Relaxed structures: GaNb on amorphous HfSiO4

The learned potential PET-MAD made the oxide and the electrode by melting and quenching. DFT then relaxed the atoms toward forces of 0.1 eV/Å.

A periodic stack of oxide and electrode (Ga33Hf19Nb33O76Si19), relaxed in r2SCAN:
180
Lattice="10.5 0 0 0 10.5 0 0 0 27.2622" pbc="T T T"
O 6.587 7.402 0.227
Hf 3.08 8.331 0.154
O 0.193 1.284 0.489
O 6.064 2.834 0.594
Si 9.231 2.067 0.687
O 1.22 9.393 0.706
O 4.921 9.405 0.939
Hf 9.55 8.801 1.148
Hf 5.057 1.263 1.403
Si 6.277 8.532 1.356
O 7.679 9.361 1.406
O 9.669 6.957 1.535
O 2.913 6.983 1.563
O 4.947 5.375 1.659
O 2.547 4.23 1.792
O 3.016 1.337 1.853
O 8.06 4.965 2.041
Si 3.399 5.569 2.13
O 8.753 2.065 2.2
Hf 1.282 0.276 2.275
Hf 6.288 4.162 2.351
O 6.317 0.695 2.713
Si 9.165 5.921 2.68
O 9.905 10.095 2.683
O 6.161 7.806 2.803
O 4.827 2.755 2.869
Hf 2.931 2.917 3.242
O 2.183 9.367 3.25
Hf 8.142 0.494 3.494
O 10.434 5.363 3.48
O 1.295 1.611 3.845
O 3.312 5.408 3.784
O 8.472 6.848 3.896
Si 7.138 7.827 4.121
O 6.189 4.754 4.237
O 7.679 9.288 4.396
Si 2.013 8.843 4.781
O 0.597 8.092 4.985
O 3.177 7.752 5.126
O 8.509 1.387 5.218
O 3.168 2.291 5.279
Si 3.131 6.129 5.269
Hf 10.438 6.25 5.295
O 6.303 7.174 5.327
Si 1.866 1.323 5.418
Si 5.938 5.611 5.578
O 2.147 10.238 5.645
O 9.28 4.147 5.726
O 1.722 5.633 5.854
O 4.398 5.572 6.103
O 0.758 1.853 6.438
Hf 9.399 2.302 6.664
Ga 5.053 2.164 6.814
O 6.869 5.066 6.779
Si 8.472 4.968 6.922
O 9.229 6.374 6.905
O 8.706 3.808 8.032
Ga 4.263 1.44 9.276
Ga 1.22 9.21 9.527
Ga 1.455 4.024 9.706
Ga 9.358 0.582 9.791
Nb 9.28 3.266 9.915
Ga 9.421 8.294 10.108
Ga 6.021 9.336 10.123
Ga 6.104 4.034 10.496
Nb 1.354 1.453 10.597
Ga 3.499 5.146 10.591
Ga 4.541 7.463 10.583
Nb 6.839 1.513 10.759
Ga 10.319 5.89 10.903
Nb 7.293 6.714 10.902
Nb 3.389 9.923 10.872
Nb 3.645 2.651 11.59
Nb 2.12 7.365 11.813
Nb 7.868 9.72 11.999
Nb 0.345 9.848 12.04
Ga 0.563 3.671 12.177
Nb 8.351 4.512 12.206
Nb 9.192 1.638 12.354
Ga 5.123 0.541 12.639
Nb 5.301 5.627 12.593
Nb 9.146 7.531 12.812
Nb 5.491 8.347 13.114
Nb 6.3 3.162 13.19
Ga 2.776 4.815 13.291
Ga 1.233 1.727 13.488
Nb 2.747 10.092 13.576
Nb 0.228 5.568 14.037
Ga 0.954 8.207 14.037
Nb 7.214 0.938 14.299
Nb 3.984 2.432 14.38
Nb 3.333 7.316 14.463
Nb 7.511 5.802 14.598
Nb 9.37 3.144 14.705
Ga 7.558 8.868 14.742
Nb 9.983 10.336 14.662
Nb 4.805 5.024 15.429
Nb 4.851 10.249 15.426
Ga 9.632 7.631 15.575
Nb 1.917 3.894 15.721
Nb 1.972 1.085 15.999
Ga 5.672 7.641 15.956
Nb 6.745 2.98 16.054
Ga 1.598 6.378 16.383
Nb 9.395 5.129 16.64
Nb 1.524 9.048 16.615
Ga 8.606 1.16 16.684
Nb 4.399 2.215 17.113
Ga 0.003 2.679 17.242
Ga 7.818 7.296 17.45
Ga 3.66 7.561 17.593
Nb 6.653 10.052 17.568
Nb 6.269 4.984 17.719
Ga 9.389 9.426 17.72
Ga 3.637 10.244 17.866
Ga 3.577 4.763 18.067
Ga 0.013 7.208 18.299
Ga 0.953 4.788 18.505
Ga 0.764 0.511 18.559
Ga 8.483 3.673 18.639
Ga 6.658 2.028 18.666
Ga 2.267 2.585 18.682
O 6.68 6.644 19.076
O 6.436 9.279 19.749
Si 6.45 7.709 20.23
Hf 6.247 0.371 21.011
O 5.072 7.446 21.021
O 2.107 6.362 21.172
O 4.405 0.742 21.319
O 5.208 4.242 21.312
Hf 4.019 5.862 21.31
O 7.665 7.58 21.302
O 9.712 9.389 21.517
O 10.044 6.745 21.756
Si 9.056 7.972 21.926
O 6.859 2.083 22.043
O 1.999 10.499 22.086
Si 0.93 6.048 22.192
Si 3.266 0.948 22.431
Si 6.085 3.552 22.436
O 0.685 4.481 22.383
O 10.242 1.887 22.644
O 2.717 2.447 22.645
O 6.903 9.821 22.655
O 7.509 4.293 22.834
Hf 0.234 10.435 22.816
Hf 8.502 2.667 23.296
O 3.903 5.984 23.264
O 8.813 8.224 23.603
Hf 1.229 3.171 23.721
O 1.233 6.652 23.709
O 5.288 3.256 23.812
O 3.923 0.456 23.874
Si 7.26 8.882 23.912
O 6.44 7.571 24.32
O 0.807 9.349 24.401
O 9.609 3.673 24.661
O 9.584 0.708 24.847
O 7.347 1.978 24.892
Hf 2.977 5.999 24.962
O 1.802 1.478 25.088
O 2.033 4.313 25.063
Hf 0.026 7.509 25.132
Si 3.334 0.845 25.314
O 7.327 9.825 25.25
Si 8.118 0.692 25.555
Hf 5.68 3.22 25.751
Si 8.95 4.479 25.945
O 7.294 4.662 25.864
O 4.676 4.938 25.866
O 9.507 5.983 25.891
Hf 6.037 6.485 25.898
O 4.219 7.397 26.07
Hf 0.734 10.475 26.147
O 4.401 1.647 26.239
O 1.7 7.31 26.181
O 2.835 10.082 26.218
O 9.768 8.956 26.423
O 8.236 1.029 27.118
O 9.289 3.514 27.21

A periodic stack of oxide and electrode (Ga33Hf19Nb33O76Si19), relaxed in r2SCAN:
180
Lattice="10.5 0 0 0 10.5 0 0 0 26.9587" pbc="T T T"
O 2.285 10.056 0.204
O 8.584 0.565 0.344
O 1.159 3.992 0.334
O 3.686 4.855 0.339
O 1.642 7.131 0.325
O 4.957 0.436 0.489
O 7.38 8.442 0.926
O 3.192 2.242 0.988
Si 2.611 3.805 0.968
Hf 1.02 8.945 1.119
Hf 5.576 9.073 1.056
Hf 8.459 6.901 1.415
O 9.601 2.674 1.53
Si 9.347 1.092 1.657
O 5.792 3.391 1.919
O 9.429 5.066 1.916
O 6.805 5.915 1.946
O 0.19 0.25 1.983
Hf 4.828 1.75 2.188
O 9.825 8.026 2.544
O 6.148 0.184 2.626
O 2.586 4.138 2.555
O 4.563 8.269 2.558
Si 6.315 4.661 2.824
O 2.276 9.559 3.009
O 8.54 1.101 3.097
Hf 9.437 3.708 3.372
Si 7.317 0.172 3.747
O 7.561 4.048 3.671
Si 3.506 8.646 3.661
O 5.129 5.132 3.831
O 0.942 2.488 3.878
Si 1.834 3.903 3.937
O 7.811 9.142 3.89
Hf 1.084 0.408 3.995
Si 9.298 8.497 4.049
O 4.378 1.778 4.108
O 0.584 4.96 4.078
O 2.734 7.41 4.391
O 10.24 9.676 4.606
O 4.223 9.5 4.849
O 9.196 7.206 4.99
O 6.916 0.886 5.12
O 2.953 4.099 5.063
Si 4.454 4.754 5.249
O 2.043 0.183 5.659
O 9.41 3.862 5.654
Hf 10.168 5.703 5.83
Hf 5.347 1.754 5.9
O 5.374 3.701 6.023
Si 2.879 7.038 5.981
O 4.201 6.114 6.117
Si 3.328 9.87 6.173
O 1.552 6.238 6.417
O 2.979 8.427 6.835
O 4.226 0.413 7.018
Nb 10.012 3.098 7.488
Ga 2.32 2.817 7.962
Ga 9.767 0.549 8.297
Nb 1.015 5.141 8.258
Ga 8.21 9.036 8.391
Ga 5.707 8.683 8.63
Ga 6.739 2.167 8.75
Ga 9.631 6.919 8.91
Nb 4.41 0.791 9.224
Ga 4.005 6.096 9.241
Ga 6.264 4.729 9.271
Nb 8.877 4.272 9.771
Nb 0.943 1.948 10.032
Ga 1.975 9.925 10
Nb 3.866 3.381 10.162
Nb 7.234 7.228 10.212
Nb 1.639 7.295 10.211
Nb 9.86 9.303 10.492
Ga 8.876 1.549 10.581
Nb 6.903 10.171 10.552
Ga 1.267 4.566 10.711
Ga 4.347 8.465 10.726
Ga 3.085 1.094 11.528
Nb 6.586 2.704 11.508
Ga 5.16 5.356 11.478
Nb 9.928 6.377 11.591
Ga 7.536 5.236 12.149
Nb 0.516 0.701 12.348
Nb 9.638 3.471 12.3
Nb 2.76 6.26 12.382
Ga 8.315 8.543 12.59
Nb 5.305 10.336 12.701
Nb 1.878 3.23 12.779
Nb 2.739 9.02 12.88
Ga 4.413 2.601 12.985
Nb 5.695 7.584 13.037
Nb 8.158 0.899 13.199
Nb 0.419 7.92 13.677
Ga 0.724 5.283 13.981
Nb 5.348 4.846 14.065
Ga 7.665 3.436 14.198
Nb 2.693 0.909 14.252
Nb 8.626 6.167 14.456
Nb 10.298 10.436 14.764
Nb 5.74 1.535 14.968
Nb 10.371 2.873 15.011
Nb 3.269 6.683 14.957
Nb 7.457 9.297 15.048
Nb 4.662 9.25 15.287
Nb 2.953 3.717 15.356
Ga 6.149 6.856 15.613
Ga 8.286 1.364 15.985
Nb 1.972 9.253 16.01
Ga 9.771 8.425 16.327
Nb 0.136 5.925 16.436
Ga 6.037 4.008 16.51
Ga 3.789 1.019 16.719
Ga 1.274 1.219 16.79
Ga 8.536 4.162 16.874
Ga 6.284 0.187 17.247
Ga 1 3.615 17.364
Ga 8.199 6.766 17.409
Ga 2.64 5.572 17.515
Ga 3.808 7.87 17.63
Ga 6.288 8.292 17.817
Ga 1.277 7.775 18.147
O 0.612 8.483 19.933
O 0.204 0.769 20.025
O 10.234 3.407 20.478
Si 0.178 9.835 20.748
O 4.879 2.567 20.884
O 7.735 4.346 20.889
O 9.845 6.069 20.891
Si 0.527 2.085 20.973
O 2.138 2.33 20.96
Si 9.302 4.574 21.189
O 9.243 9.295 21.391
Si 3.584 1.959 21.628
Hf 5.99 3.981 21.735
O 3.658 0.349 21.834
Hf 0.522 7.4 21.777
O 4.729 5.446 21.898
O 2.583 7.737 21.942
O 1.107 9.663 22.086
O 10.463 1.582 22.416
O 1.357 5.685 22.687
O 9.548 4.367 22.809
Hf 3.395 6.287 23.022
Hf 3.005 9.505 23.048
O 3.682 2.665 23.101
O 6.859 10.327 23.115
Hf 8.483 9.147 23.189
O 7.303 7.542 23.438
O 6.482 3.79 23.603
Si 0.442 4.635 23.56
O 10.115 7.814 23.62
O 4.594 7.948 23.594
O 1.349 3.318 23.654
Hf 0.579 1.44 24.264
Si 6.012 7.638 24.405
O 1.955 10.484 24.447
Si 3.165 3.251 24.53
Si 6.139 10.48 24.542
O 9.287 0.044 24.604
O 4.529 0.128 24.554
O 3.299 4.897 24.587
O 2.24 7.309 24.733
O 0.137 5.173 25.055
O 5.673 6.239 25.208
O 6.393 9.007 25.295
O 6.993 1.129 25.365
Hf 6.053 4.192 25.427
O 2.181 2.263 25.461
O 4.522 2.847 25.494
Hf 0.28 7.264 25.506
O 9.666 2.265 25.618
Si 8.577 1.024 25.739
Hf 3.394 0.801 26.188
Hf 3.32 6.559 26.323
O 7.709 3.964 26.39
O 10.278 8.827 26.602
O 9.274 6.324 26.668
O 4.419 8.029 26.82
Hf 9.684 4.243 26.903

A periodic stack of oxide and electrode (Ga33Hf19Nb33O76Si19), relaxed in r2SCAN:
180
Lattice="10.5 0 0 0 10.5 0 0 0 26.5077" pbc="T T T"
Hf 0.951 2.263 0.232
O 3.076 5.526 0.385
O 9.551 2.037 0.529
Hf 10.025 6.544 0.615
Si 1.897 9.223 0.729
O 0.956 7.924 0.821
O 7.875 9.899 0.941
O 5.164 7.296 1.225
Si 4.876 8.887 1.327
O 1.08 0.024 1.42
O 8.566 7.343 1.482
O 3.288 9.072 1.568
O 1.94 2.72 1.904
O 7.418 2.994 1.889
O 4.527 3.686 1.997
O 0.03 5.178 1.957
Hf 4.091 5.88 1.969
Si 6.086 3.615 2.567
O 5.761 9.417 2.571
Si 3.298 2.686 2.7
Hf 7.957 8.853 2.672
O 4.056 1.291 2.834
O 6.197 5.233 2.841
Si 0.41 10.475 2.998
O 9.82 9.308 3.11
O 10.154 1.367 3.32
O 2.943 6.559 3.377
Si 10.254 5.208 3.54
O 7.432 0.294 3.831
Hf 8.359 2.011 3.766
O 8.65 5.015 3.812
O 6.108 2.722 3.914
Hf 5.324 0.386 4.038
O 7.338 7.386 3.997
O 1.645 10.242 4.011
O 3.096 3.484 4.101
Si 7.233 5.813 4.104
O 0.375 6.579 4.157
O 0.467 3.969 4.33
Si 1.927 6.724 4.652
O 4.118 9.534 4.711
Si 1.889 3.91 5.137
Si 2.581 9.622 5.194
O 6.563 5.093 5.381
O 2.088 8.093 5.471
O 8.076 2.493 5.608
O 2.211 5.436 5.619
O 5.003 1.445 5.831
Hf 6.224 3.215 5.992
O 1.902 2.852 6.33
O 2.554 0.086 6.492
O 4.521 3.635 7.046
Hf 3.392 1.786 7.091
Ga 7.39 2.621 8.63
Ga 2.784 6.117 8.814
Nb 4.916 4.178 8.93
Ga 5.44 1.051 9.212
Ga 10.494 5.587 9.151
Ga 2.124 3.819 9.293
Ga 9.297 8.815 9.496
Ga 2.975 10.044 9.627
Nb 10.121 2.825 9.725
Ga 6.376 6.376 9.948
Ga 0.516 0.159 10.028
Nb 4.142 7.755 10.334
Nb 1.3 7.873 10.304
Nb 8.219 0.807 10.425
Nb 8.102 4.486 10.402
Ga 6.872 8.967 10.453
Nb 3.22 2.057 10.783
Ga 6.001 2.612 11.191
Ga 9.375 6.845 11.244
Nb 4.15 4.893 11.412
Nb 4.917 0.007 11.632
Nb 0.565 4.677 11.693
Ga 0.718 1.694 12.189
Ga 8.943 2.728 12.227
Nb 9.623 9.331 12.332
Nb 2.042 9.604 12.335
Ga 2.541 6.775 12.418
Ga 6.355 4.67 12.821
Nb 7.23 7.405 12.896
Nb 7.229 0.395 13.01
Ga 4.599 8.042 12.953
Ga 2.53 3.641 13.162
Nb 8.8 5.25 13.46
Nb 0.298 7.054 13.646
Nb 4.746 2.361 13.668
Ga 7.42 2.933 14.343
Ga 4.629 10.315 14.272
Nb 2.258 1.11 14.378
Nb 9.383 1.073 14.422
Nb 4.337 5.553 14.369
Nb 0.183 3.703 14.472
Ga 0.479 9.465 14.684
Nb 2.835 8.266 14.986
Nb 8.432 8.375 15.157
Nb 5.726 8.189 15.411
Ga 1.865 5.801 15.481
Nb 6.911 5.62 15.565
Nb 6.887 0.705 15.796
Nb 2.755 3.35 15.915
Ga 9.656 5.909 15.939
Ga 5.466 3.382 16.105
Nb 4.117 0.771 16.669
Ga 0.454 2.086 16.703
Nb 8.487 3.242 16.73
Ga 1.619 10.193 16.876
Ga 9.492 10.31 16.922
Nb 4.033 5.693 17.103
Nb 0.889 7.496 17.38
Ga 3.572 8.521 17.573
Nb 0.889 4.747 17.772
Ga 6.345 7.064 17.811
Ga 5.872 9.597 17.776
Ga 6.394 1.964 18.107
Ga 8.621 5.523 18.164
Ga 3.99 3.133 18.255
Nb 6.304 4.58 18.698
O 0.56 8.215 19.557
O 1.033 4.672 19.785
Si 0.782 6.479 19.872
O 6.145 9.816 20.244
O 3.369 0.087 20.321
O 8.776 9.473 20.264
O 0.709 0.087 20.62
O 9.786 6.314 20.569
O 6.292 4.694 20.702
Si 10.351 9.21 20.67
O 2.122 2.39 20.779
Si 4.612 9.727 20.916
Si 2.095 0.816 21.03
O 4.276 8.166 20.959
Si 7.411 9.047 20.999
Hf 8.114 5.588 21.152
O 7.195 7.456 21.242
O 1.727 6.572 21.305
Hf 1.635 4.173 21.646
O 3.515 4.853 21.658
O 8.701 3.791 21.819
O 10.287 8.547 22.146
O 8.241 1.123 22.389
Hf 5.208 4.19 22.395
Hf 3.675 6.965 22.405
O 4.799 10.385 22.391
O 0.096 2.28 22.6
O 7.223 9.393 22.602
O 2.192 0.662 22.731
O 6.067 2.5 22.662
Si 8.967 2.48 22.696
O 0.31 5.162 22.925
O 5.469 6.064 22.989
O 2.359 8.499 23.05
Hf 0.774 7.204 23.223
Hf 6.479 0.741 23.316
O 8.091 6.029 23.29
O 2.204 3.213 23.48
Hf 6.74 7.615 23.526
Si 1.352 1.841 23.556
O 2.518 6.152 23.943
O 4.791 8.261 23.863
Hf 3.492 9.794 24.111
O 8.665 2.983 24.27
O 4.517 3.906 24.403
Hf 9.418 4.951 24.385
O 4.596 1.088 24.57
O 0.995 1.273 24.98
O 10.26 6.741 24.987
O 7.282 0.599 25.187
Hf 2.627 4.606 25.209
O 7.35 8.431 25.199
Si 4.586 2.525 25.353
O 0.734 4.056 25.703
O 2.4 9.55 25.73
O 3.14 2.702 26.078
Si 7.041 9.755 26.108
O 5.931 2.728 26.204
O 8.575 4.778 26.214
Hf 7.954 2.839 26.307
O 5.413 9.633 26.477

A periodic stack of oxide and electrode (Ga33Hf19Nb33O76Si19), relaxed in r2SCAN:
180
Lattice="10.5 0 0 0 10.5 0 0 0 26.6474" pbc="T T T"
O 8.847 2.406 0.049
Hf 4.289 2.287 0.124
Si 10.429 2.285 0.34
O 9.32 6.856 0.267
O 3.352 0.187 0.369
O 0.334 0.708 0.455
O 6.165 2.559 0.585
Si 7.655 3.064 0.935
O 6.866 7.879 0.94
O 7.83 4.641 0.975
O 1.461 5.352 0.959
Hf 0.476 7.115 1.164
O 9.618 9.082 1.294
O 3.209 2.618 1.719
O 1.535 9.19 1.689
Si 0.181 10.212 1.72
O 0.283 2.96 1.803
Si 3.072 9.897 1.791
Hf 7.994 6.365 1.929
O 3.679 5.634 2.009
O 4.193 8.798 2.048
O 7.994 2.37 2.438
Hf 2.171 4.061 2.375
O 6.486 0.04 2.674
O 9.879 6.402 2.777
O 2.902 0.393 3.034
O 10.355 0.507 3.05
Si 6.927 1.425 3.318
O 7.098 5.385 3.423
O 7.636 7.979 3.461
Hf 5.621 8.809 3.462
Si 3.539 6.041 3.637
Hf 9.924 2.385 3.741
O 1.902 6.463 3.709
O 5.77 2.357 3.889
O 0.931 3.886 4.011
O 4.663 7.069 4.087
O 3.407 4.487 4.201
O 8.069 1.163 4.529
Si 3.276 0.246 4.628
O 9.104 4.213 4.636
Hf 0.184 5.757 4.639
O 4.665 9.939 4.721
Si 7.69 5.052 4.864
Si 8.354 8.12 4.924
O 3.433 1.778 5.207
O 9.88 8.605 5.156
O 0.489 1.793 5.331
O 8.464 6.497 5.418
O 2.082 9.978 5.362
O 7.291 9.254 5.539
Hf 5.343 2.784 5.79
Hf 2.096 3.285 5.842
O 6.673 4.301 5.837
Si 7.608 0.357 5.965
Hf 0.274 10.297 6.082
O 1.108 5.152 6.27
O 6.346 1.204 6.471
O 8.952 0.35 6.791
O 3.843 3.721 6.822
Ga 1.361 5.278 8.238
Ga 1.165 2.283 8.3
Ga 3.208 0.702 8.594
Ga 3.728 6.774 8.723
Ga 0.698 9.938 8.774
Nb 3.348 3.57 8.891
Ga 8.44 3.81 9.228
Ga 9.786 6.078 9.338
Ga 9.56 1.575 9.379
Ga 5.967 3.749 9.68
Ga 6.123 7.547 9.971
Ga 8.488 8.066 9.974
Nb 3.941 9.066 10.065
Nb 0.322 3.874 10.513
Nb 4.594 1.56 10.655
Ga 6.595 10.003 10.74
Nb 1.649 1.279 10.835
Nb 2.06 6.193 10.764
Ga 1.456 8.988 11.036
Nb 7.582 5.479 11.084
Nb 4.636 5.682 11.11
Nb 7.597 2.076 11.242
Nb 9.463 10.214 11.18
Ga 2.828 3.638 11.568
Nb 10.281 7.096 11.819
Ga 3.345 10.232 12.364
Ga 5.544 3.447 12.496
Ga 10.236 2.163 12.606
Nb 5.219 8.171 12.794
Nb 8.066 8.462 12.91
Nb 5.836 0.797 13.144
Nb 0.721 4.663 13.258
Nb 2.473 7.64 13.303
Ga 6.189 5.726 13.533
Ga 8.753 5.68 13.479
Nb 0.647 10.059 13.475
Ga 8.535 0.584 13.637
Nb 3.577 5.091 13.717
Nb 2.547 1.913 13.754
Nb 7.866 3.217 13.928
Nb 10.36 7.5 14.521
Nb 3.93 10.299 14.941
Ga 6.477 9.427 15.025
Ga 5.037 2.56 15.108
Nb 10.448 1.768 15.369
Nb 4.591 7.171 15.395
Nb 7.573 7.032 15.51
Ga 1.647 3.854 15.634
Ga 1.937 6.362 15.75
Nb 9.818 5.184 15.937
Nb 9.098 9.59 15.865
Nb 1.785 9.242 16.008
Nb 7.526 1.444 16.116
Ga 7.179 4.128 16.573
Ga 4.031 4.548 16.686
Nb 2.808 1.738 16.793
Nb 10.337 7.862 17.438
Ga 5.254 0.413 17.478
Ga 9.33 3.061 17.548
Ga 5.795 6.2 17.617
Ga 4.228 8.494 17.644
Nb 7.099 8.666 17.573
Nb 0.391 0.709 17.686
Ga 8.347 6.129 18.006
Ga 2.766 10.204 18.487
Ga 1.218 3.017 18.859
O 10.362 8.362 19.586
O 7.962 9.656 20.014
O 6.508 1.368 20.13
O 4.548 3.19 20.264
Si 9.445 9.384 20.547
O 1.6 3.403 20.815
Si 5.926 2.675 20.904
O 0.399 5.959 20.86
Si 0.443 7.524 20.942
Si 6.82 10.488 20.888
O 5.508 9.527 20.975
O 10.321 0.084 21.11
O 7.101 3.736 21.223
O 1.642 8.372 21.532
O 2.784 0.802 21.84
Hf 3.28 2.728 21.764
O 9.544 8.167 21.751
O 3.114 5.043 22.2
O 4.362 7.399 22.233
Hf 1.023 4.724 22.32
Si 5.446 8.594 22.306
O 7.406 0.267 22.368
O 5.337 2.225 22.423
Hf 1.34 10.217 22.402
O 6.896 7.94 22.474
Si 4.133 5.989 23.002
Hf 7.16 4.235 23.12
O 10.276 3.451 23.269
O 8.565 5.568 23.334
O 5.486 5.249 23.41
O 2.198 3.132 23.517
Hf 8.49 7.473 23.473
O 5.081 9.625 23.541
O 0.878 6.49 23.581
O 0.731 0.923 23.887
Hf 6.498 0.969 24.026
Si 0.798 2.515 24.123
O 2.213 8.95 24.11
O 7.287 2.717 24.317
O 3.336 6.468 24.416
Si 1.889 7.353 24.463
O 9.567 8.637 24.704
O 4.63 1.179 25.034
Hf 3.813 9.841 25.113
O 7.176 7.577 25.153
O 7.359 10.405 25.491
O 0.76 2.85 25.73
O 3.587 3.949 26.029
O 4.738 8.414 25.994
O 1.797 7.321 26.101
Hf 8.431 8.938 26.235
Si 5.991 7.421 26.267
O 5.361 5.987 26.483
Hf 3.384 5.764 26.584

A periodic stack of oxide and electrode (Ga33Hf19Nb33O76Si19), relaxed in r2SCAN:
180
Lattice="10.5 0 0 0 10.5 0 0 0 28.1338" pbc="T T T"
O 3.587 0.37 0
O 9.909 7.407 0.065
Hf 8.13 5.712 0.258
O 1.145 9.694 0.358
O 9.65 2.559 0.537
O 3.972 8.206 0.536
O 6.72 4.41 0.671
Si 5.428 3.514 1.011
O 3.998 4.395 1.165
O 9.033 10.278 1.42
Hf 0.639 6.454 1.619
O 7.258 7.008 1.696
O 2.753 6.372 1.866
Hf 7.482 8.986 1.855
O 5.69 9.715 1.919
Si 4.304 8.855 2.03
Si 1.42 9.726 1.958
O 9.442 5.477 2.07
Hf 9.536 1.613 2.208
O 5.557 2.803 2.441
O 1.408 4.328 2.374
Si 2.958 4.835 2.4
O 0.528 8.428 2.425
O 2.959 9.671 2.41
O 0.835 0.603 2.642
O 7.786 1.64 3.075
O 4.625 7.742 3.135
Si 6.706 2.739 3.603
O 8.47 8.321 3.569
O 7.437 4.196 3.676
Hf 7.627 6.186 3.682
O 0.918 6.434 3.711
O 3.636 4.618 3.827
O 10.328 2.55 3.911
Hf 0.044 4.617 4.045
Hf 10.285 7.921 4.448
Hf 1.234 1.209 4.698
O 1.22 9.581 4.736
O 9.263 6.041 4.824
O 6.028 2.301 4.997
O 6.369 6.686 5.014
Hf 4.654 7.62 5.125
O 3.01 1.746 5.153
O 4.194 9.584 5.29
O 1.465 4.331 5.354
Si 3.006 4.874 5.351
O 3.143 6.458 5.594
Hf 4.567 2.217 6.284
O 3.918 4.061 6.385
O 10.426 8.363 6.417
Si 0.995 9.568 6.417
O 0.518 0.636 6.465
Si 3.976 9.625 6.901
O 4.892 8.283 7.203
O 2.383 9.358 7.223
O 4.447 0.56 7.499
Ga 7.38 1.75 8.675
Ga 2.308 5.346 8.685
Ga 5.32 7.24 8.802
Ga 9.749 0.899 9.092
Ga 0.785 2.941 9.194
Ga 5.738 3.783 9.23
Ga 8.673 3.797 9.534
Ga 7.138 5.903 9.691
Nb 4.91 1.229 9.754
Ga 2.037 0.723 10.04
Ga 4.493 9.138 10.178
Nb 3.228 3.367 10.324
Ga 1.301 7.761 10.255
Nb 7.689 10.052 10.326
Nb 0.484 5.165 10.651
Nb 3.552 6.457 10.674
Ga 9.21 7.492 10.745
Nb 10.439 9.871 11.216
Nb 7.072 2.186 11.438
Nb 9.714 2.245 11.612
Nb 6.349 7.794 11.678
Nb 5.433 5.006 11.953
Nb 8.538 5.197 12.055
Nb 2.71 9.301 12.082
Ga 5.651 10.402 12.155
Nb 1.749 1.984 12.435
Ga 4.564 2.284 12.398
Ga 8.337 0.271 12.852
Nb 2.948 4.542 12.861
Nb 0.865 7.074 12.976
Ga 0.402 4.315 13.153
Ga 3.812 7.109 13.301
Nb 8.651 8.145 13.342
Nb 6.87 3.642 13.837
Nb 0.479 10.291 13.814
Ga 6.79 6.357 13.971
Ga 3.233 0.396 14.253
Nb 9.338 2.414 14.417
Nb 5.664 8.959 14.402
Nb 6.25 1.232 14.535
Nb 9.322 5.568 14.838
Nb 4.108 2.972 14.966
Nb 1.461 2.614 15.169
Nb 1.937 5.649 15.29
Nb 2.565 8.444 15.331
Ga 8.649 10.162 15.358
Ga 10.415 8.005 15.549
Nb 4.741 5.799 15.619
Nb 7.544 7.685 16.222
Nb 7.215 4.498 16.382
Nb 0.876 0.221 16.479
Ga 8.134 1.846 16.792
Ga 4.824 8.351 16.793
Nb 3.645 0.759 16.857
Nb 10.073 3.577 16.934
Ga 6.497 10.268 16.93
Ga 5.701 2.345 17.323
Nb 3.705 4.198 17.399
Ga 9.302 6.153 17.52
Ga 2.945 6.825 17.675
Ga 1.762 2.357 17.954
Ga 1.194 5.164 18.12
Ga 5.808 6.198 18.13
Ga 2.562 9.205 18.149
Ga 7.192 8.369 18.764
Ga 4.978 9.688 19.187
O 8.129 7.878 20.517
Hf 6.667 6.401 21.042
O 9.917 9.888 21
O 4.731 6.166 21.165
O 7.62 4.719 21.266
Si 9.034 8.677 21.612
O 1.481 1.663 21.803
O 9.074 2.525 22.03
O 3.213 3.692 22.072
Hf 10.221 0.944 22.162
O 4.124 1.17 22.15
Si 8.642 4.058 22.332
Si 2.885 2.162 22.391
O 9.98 4.97 22.43
O 1.73 6.403 22.409
Hf 3.493 5.579 22.484
O 9.916 7.625 22.464
O 8.083 9.48 22.701
O 6.856 7.224 22.834
Si 0.218 6.311 22.954
Si 6.977 8.64 23.579
O 5.57 9.448 23.594
O 7.88 4.088 23.78
O 0.04 0.178 23.933
Hf 4.97 0.746 23.892
O 6.63 1.723 23.908
O 2.864 2.013 24.094
O 4.641 6.01 24.061
O 0.282 6.246 24.581
Si 7.027 3.079 24.698
O 2.967 4.44 24.97
O 5.577 3.723 25.1
O 7.526 8.553 25.121
Si 2.314 2.988 25.303
Si 4.533 4.958 25.256
O 0.723 3.062 25.431
Si 0.517 10.201 25.378
O 2.108 10.128 25.568
O 4.64 0.699 25.919
O 10.439 8.721 25.95
O 7.936 2.722 25.992
Hf 0.455 6.703 26.442
O 10.18 0.614 26.521
O 5.282 8.542 26.458
O 2.41 7.543 26.626
Si 6.849 8.213 26.558
O 2.93 2.54 26.728
Hf 9.711 2.954 26.731
O 4.596 5.472 26.768
Hf 3.506 9.359 26.839
O 7.216 6.698 26.976
O 9.543 4.966 27.052
Si 4.128 1.565 27.217
O 7.653 9.082 27.768
Hf 9.755 9.519 27.771
O 5.244 2.455 27.949
O 1.455 5.673 27.951
Hf 3.367 6.363 27.984
